Relaxed structures from a DFT study of N on O's site next to Y on Ti's site in TiO2 (I41/amd)

They can include metastable forms, forms that only their symmetry keeps from distorting, and reference structures, such as a clean host or a free molecule. Many lattices were held, and may come from another functional. Learned potentials proposed many of the starting structures, and made any amorphous part.

A supercell with the defect (1 N, 47 O, 23 Ti and 1 Y atoms, charge +1, net moment 1 μB), relaxed in HSE06:
72
Lattice="0 0 -9.5809 7.5551 -7.5551 0 -9.4438 -1.8888 4.7904" pbc="T T T"
Ti 0.009 -0.956 -8.386
Ti 3.789 -4.994 -7.971
O 1.875 -4.724 -7.87
O -1.866 -1.032 -7.941
O -0.046 -4.71 -6.372
O 0.029 -0.931 -6.419
O -3.76 -0.994 -6.328
O 3.767 -4.766 -6.171
Ti 1.9 -8.411 -6.031
Ti -1.919 -4.741 -5.965
Ti -1.864 -0.966 -5.98
Ti 1.768 -4.672 -5.946
O -1.897 -6.619 -5.564
O 1.838 -6.599 -5.582
O 5.732 -6.649 -5.592
O -1.88 -2.858 -5.561
O 1.84 -2.812 -5.59
O -5.684 -2.771 -5.47
O -5.659 -5.152 -4.238
O -1.904 -8.528 -4.025
O -1.951 -4.742 -4.006
O 1.809 -4.671 -3.994
O -1.904 -0.978 -4.001
O 1.885 -8.424 -3.92
Ti 5.675 -6.667 -3.624
Ti -1.865 -6.639 -3.606
Ti 1.924 -6.489 -3.594
Ti -1.936 -2.865 -3.601
Ti 1.794 -2.77 -3.626
Ti -5.67 -2.578 -3.552
O 3.782 -6.562 -3.347
O -0.062 -6.631 -3.227
O -7.521 -2.881 -3.201
O -3.818 -2.892 -3.178
O -0.04 -2.832 -3.19
O -3.788 -6.669 -3.081
O 5.817 -6.584 -1.724
O 1.779 -6.435 -1.708
O 1.868 -2.767 -1.664
O -1.873 -6.595 -1.593
O -5.666 -2.836 -1.603
O -1.91 -2.838 -1.622
Ti -0.01 -6.595 -1.219
Ti -3.787 -2.871 -1.169
Ti -7.552 -2.811 -1.21
Ti -0.042 -2.827 -1.2
Ti -3.68 -6.635 -1.135
Y 3.804 -6.53 -1.088
O 0.039 -8.48 -0.81
O -3.761 -4.756 -0.769
O -0.037 -4.698 -0.764
O -0.003 -0.957 -0.785
O -3.796 -1.069 -0.655
N 3.751 -4.23 -0.366
O -3.706 -6.648 0.808
O 0.081 -6.6 0.765
O -3.742 -2.931 0.839
O -7.54 -2.822 0.751
O 0.027 -2.841 0.778
O 3.776 -6.707 1.096
Ti -0.012 -8.471 1.169
Ti -3.712 -4.797 1.186
Ti 0.002 -4.716 1.191
Ti -3.749 -1.107 1.27
O -1.808 -8.532 1.535
O -5.682 -4.707 1.524
O -1.864 -4.772 1.616
O 1.916 -8.585 1.664
O -3.794 -4.704 3.144
O 0.021 -8.484 3.163
Ti -5.697 -4.468 3.348
Ti -1.835 -8.517 3.573

A supercell with the defect (1 N, 47 O, 23 Ti and 1 Y atoms, charge +1, net moment 1 μB), relaxed in PBEsol:
72
Lattice="0 0 -9.5809 7.5551 -7.5551 0 -9.4438 -1.8888 4.7904" pbc="T T T"
Ti 0.009 -0.954 -8.387
Ti 3.789 -4.978 -7.955
O -1.866 -1.036 -7.955
O 1.879 -4.714 -7.878
O -0.047 -4.713 -6.368
O 0.029 -0.923 -6.412
O -3.761 -0.986 -6.323
O 3.768 -4.759 -6.14
Ti 1.908 -8.415 -6.031
Ti -1.922 -4.749 -5.972
Ti -1.863 -0.97 -5.986
Ti 1.771 -4.677 -5.938
O -1.905 -6.622 -5.574
O 1.835 -6.597 -5.586
O 5.732 -6.649 -5.604
O -1.884 -2.861 -5.575
O 1.835 -2.809 -5.599
O -5.69 -2.769 -5.494
O -5.654 -5.12 -4.205
O -1.902 -8.528 -4.017
O -1.938 -4.747 -3.998
O 1.808 -4.67 -3.984
O -1.908 -0.983 -3.997
O 1.89 -8.432 -3.918
Ti 5.673 -6.675 -3.621
Ti -1.87 -6.64 -3.603
Ti 1.918 -6.497 -3.59
Ti -1.942 -2.87 -3.607
Ti 1.789 -2.766 -3.633
Ti -5.671 -2.604 -3.57
O 3.783 -6.563 -3.346
O -0.052 -6.651 -3.231
O -7.522 -2.899 -3.212
O -3.82 -2.916 -3.195
O -0.043 -2.83 -3.201
O -3.786 -6.661 -3.092
O 5.812 -6.584 -1.716
O 1.785 -6.398 -1.696
O 1.865 -2.779 -1.656
O -1.872 -6.591 -1.59
O -5.664 -2.839 -1.603
O -1.916 -2.822 -1.62
Ti -0.008 -6.595 -1.22
Ti -3.79 -2.857 -1.172
Ti -7.548 -2.807 -1.214
Ti -0.045 -2.831 -1.205
Ti -3.682 -6.638 -1.128
Y 3.806 -6.487 -1.077
O 0.045 -8.476 -0.822
O -3.761 -4.751 -0.781
O -0.058 -4.696 -0.774
O -0.001 -0.956 -0.794
O -3.807 -1.04 -0.673
N 3.753 -4.202 -0.34
O -3.703 -6.649 0.818
O 0.093 -6.597 0.773
O -3.741 -2.921 0.834
O -7.529 -2.816 0.756
O 0.033 -2.841 0.783
O 3.778 -6.699 1.103
Ti -0.006 -8.465 1.171
Ti -3.714 -4.794 1.175
Ti 0.005 -4.71 1.193
Ti -3.752 -1.091 1.255
O -1.813 -8.538 1.527
O -5.682 -4.711 1.498
O 1.917 -8.588 1.65
O -1.865 -4.769 1.607
O 0.023 -8.477 3.166
O -3.798 -4.706 3.15
Ti -5.698 -4.471 3.327
Ti -1.832 -8.521 3.57

A supercell with the defect (1 N, 47 O, 23 Ti and 1 Y atoms, charge +1, net moment 1 μB), relaxed in RPBE:
72
Lattice="0 0 -9.5809 7.5551 -7.5551 0 -9.4438 -1.8888 4.7904" pbc="T T T"
Ti 0.014 -0.953 -8.39
O -1.867 -1.034 -7.978
Ti 3.788 -4.949 -7.934
O 1.879 -4.694 -7.889
O -0.051 -4.751 -6.362
O 0.03 -0.901 -6.406
O -3.76 -1.001 -6.322
O 3.769 -4.732 -6.114
Ti 1.915 -8.412 -6.039
Ti -1.928 -4.754 -5.973
Ti -1.866 -0.971 -5.997
Ti 1.762 -4.677 -5.934
O -1.943 -6.626 -5.584
O 1.859 -6.599 -5.594
O 5.716 -6.649 -5.618
O -1.865 -2.864 -5.59
O 1.811 -2.809 -5.613
O -5.721 -2.763 -5.525
O -5.647 -5.072 -4.169
O -1.913 -8.53 -4.011
O -1.913 -4.751 -3.985
O 1.778 -4.675 -3.977
O -1.934 -0.984 -3.995
O 1.916 -8.451 -3.899
Ti 5.669 -6.685 -3.621
Ti -1.87 -6.644 -3.6
Ti 1.922 -6.509 -3.588
Ti -1.948 -2.871 -3.611
Ti 1.778 -2.771 -3.639
Ti -5.668 -2.639 -3.588
O 3.783 -6.539 -3.346
O -0.041 -6.684 -3.245
O -3.821 -2.953 -3.217
O -7.52 -2.916 -3.226
O -0.049 -2.811 -3.212
O -3.781 -6.644 -3.095
O 5.806 -6.635 -1.706
O 1.794 -6.34 -1.685
O 1.864 -2.818 -1.652
O -1.862 -6.62 -1.578
O -5.662 -2.877 -1.605
O -1.922 -2.78 -1.615
Ti 0.007 -6.597 -1.224
Ti -7.543 -2.805 -1.217
Ti -3.794 -2.84 -1.173
Ti -0.048 -2.833 -1.207
Ti -3.672 -6.638 -1.121
Y 3.812 -6.436 -1.066
O 0.087 -8.477 -0.84
O -3.729 -4.746 -0.796
O -0.097 -4.695 -0.789
O 0.037 -0.957 -0.807
O -3.846 -1.008 -0.699
N 3.77 -4.161 -0.314
O -3.698 -6.648 0.836
O 0.112 -6.596 0.775
O -3.744 -2.907 0.829
O -7.525 -2.815 0.767
O 0.027 -2.843 0.792
O 3.778 -6.676 1.117
Ti -0.004 -8.463 1.169
Ti -3.712 -4.79 1.161
Ti 0.004 -4.71 1.188
Ti -3.755 -1.071 1.234
O -1.818 -8.532 1.504
O -5.683 -4.722 1.473
O 1.917 -8.586 1.636
O -1.867 -4.765 1.598
O 0.02 -8.448 3.17
O -3.803 -4.692 3.155
Ti -5.702 -4.463 3.307
Ti -1.833 -8.524 3.567

A supercell with the defect (1 N, 47 O, 23 Ti and 1 Y atoms, charge +1, net moment 1 μB), relaxed in r2SCAN:
72
Lattice="0 0 -9.5809 7.5551 -7.5551 0 -9.4438 -1.8888 4.7904" pbc="T T T"
Ti 0.01 -0.955 -8.389
Ti 3.786 -4.969 -7.955
O -1.866 -1.031 -7.959
O 1.876 -4.713 -7.877
O -0.048 -4.718 -6.366
O 0.029 -0.923 -6.413
O -3.76 -0.99 -6.326
O 3.768 -4.752 -6.143
Ti 1.907 -8.411 -6.034
Ti -1.922 -4.747 -5.971
Ti -1.864 -0.97 -5.987
Ti 1.767 -4.675 -5.938
O -1.906 -6.622 -5.576
O 1.841 -6.597 -5.588
O 5.729 -6.648 -5.605
O -1.88 -2.86 -5.577
O 1.832 -2.81 -5.6
O -5.69 -2.764 -5.5
O -5.659 -5.102 -4.204
O -1.905 -8.528 -4.017
O -1.94 -4.746 -3.998
O 1.801 -4.673 -3.985
O -1.91 -0.982 -3.998
O 1.891 -8.438 -3.915
Ti 5.676 -6.674 -3.624
Ti -1.871 -6.641 -3.606
Ti 1.919 -6.504 -3.593
Ti -1.939 -2.868 -3.607
Ti 1.791 -2.772 -3.632
Ti -5.67 -2.614 -3.571
O 3.783 -6.558 -3.353
O -0.054 -6.647 -3.236
O -7.522 -2.899 -3.216
O -3.819 -2.915 -3.197
O -0.042 -2.828 -3.203
O -3.787 -6.657 -3.091
O 5.816 -6.592 -1.717
O 1.783 -6.404 -1.699
O 1.866 -2.779 -1.658
O -1.871 -6.599 -1.588
O -5.665 -2.85 -1.606
O -1.915 -2.821 -1.619
Ti -0.007 -6.594 -1.223
Ti -3.79 -2.86 -1.173
Ti -7.549 -2.809 -1.214
Ti -0.044 -2.83 -1.205
Ti -3.68 -6.638 -1.129
Y 3.808 -6.487 -1.08
O 0.052 -8.479 -0.827
O -3.752 -4.751 -0.781
O -0.054 -4.697 -0.778
O 0.005 -0.956 -0.797
O -3.81 -1.044 -0.675
N 3.752 -4.195 -0.336
O -3.701 -6.648 0.817
O 0.09 -6.598 0.771
O -3.744 -2.92 0.836
O -7.532 -2.818 0.756
O 0.026 -2.842 0.784
O 3.776 -6.692 1.108
Ti -0.004 -8.469 1.166
Ti -3.713 -4.792 1.174
Ti 0.003 -4.713 1.191
Ti -3.751 -1.09 1.254
O -1.812 -8.535 1.522
O -5.682 -4.712 1.5
O 1.917 -8.582 1.647
O -1.865 -4.768 1.605
O -3.799 -4.705 3.149
O 0.024 -8.477 3.166
Ti -5.697 -4.463 3.332
Ti -1.831 -8.52 3.569
